Relaxed surfaces of CuAlSeTe (I212121)

Miller indices refer to the conventional cell with roughly a = 5.9 Å, b = 5.9 Å, c = 11.5 Å. A slab's termination, or an adsorbate's site, needn't be the most stable one. Unless it was free, the lattice is the bulk crystal's, which may come from another functional.

A (110) slab (10 Al, 10 Cu, 10 Se and 10 Te atoms), relaxed in r2SCAN with the first 16 atoms held:
40
Lattice="7.0896 0 0 -2.2302 6.7297 0 0 0 33.0032" pbc="T T F"
Se 0.698 5.876 13.335
Cu 5.232 0.098 13.378
Se 5.41 2.583 13.422
Al 0.592 3.448 13.378
Te 4.289 5.94 15.431
Te 1.833 2.538 15.476
Al 4.309 3.338 15.454
Cu -0.331 6.689 15.454
Al 5.265 0.102 17.529
Se 5.372 2.53 17.485
Cu 0.585 3.481 17.529
Se 0.764 5.967 17.573
Te 1.873 2.594 19.581
Cu 4.342 3.343 19.604
Te 4.276 5.922 19.627
Al -0.338 6.722 19.604
Te 1.762 2.44 6.734
Te 4.16 5.889 7.1
Cu 1.496 0.221 7.854
Al 3.662 3.493 8.002
Cu 0.998 3.37 8.975
Al 5.237 0.133 9.21
Se 5.455 2.548 9.281
Se 0.766 5.869 9.331
Te 1.869 2.544 11.263
Cu 4.327 3.319 11.312
Te 4.217 5.892 11.341
Al -0.377 6.653 11.314
Se 5.399 2.579 21.642
Se 0.757 5.888 21.631
Cu 5.295 0.101 21.742
Al 0.583 3.447 21.671
Al 4.301 3.403 23.661
Te 4.459 5.999 23.738
Te 1.849 2.514 23.755
Cu -0.004 6.664 23.869
Al 4.718 0.265 25.067
Cu 0.243 3.783 25.236
Se 5.267 2.535 25.658
Se 0.676 5.943 26.041
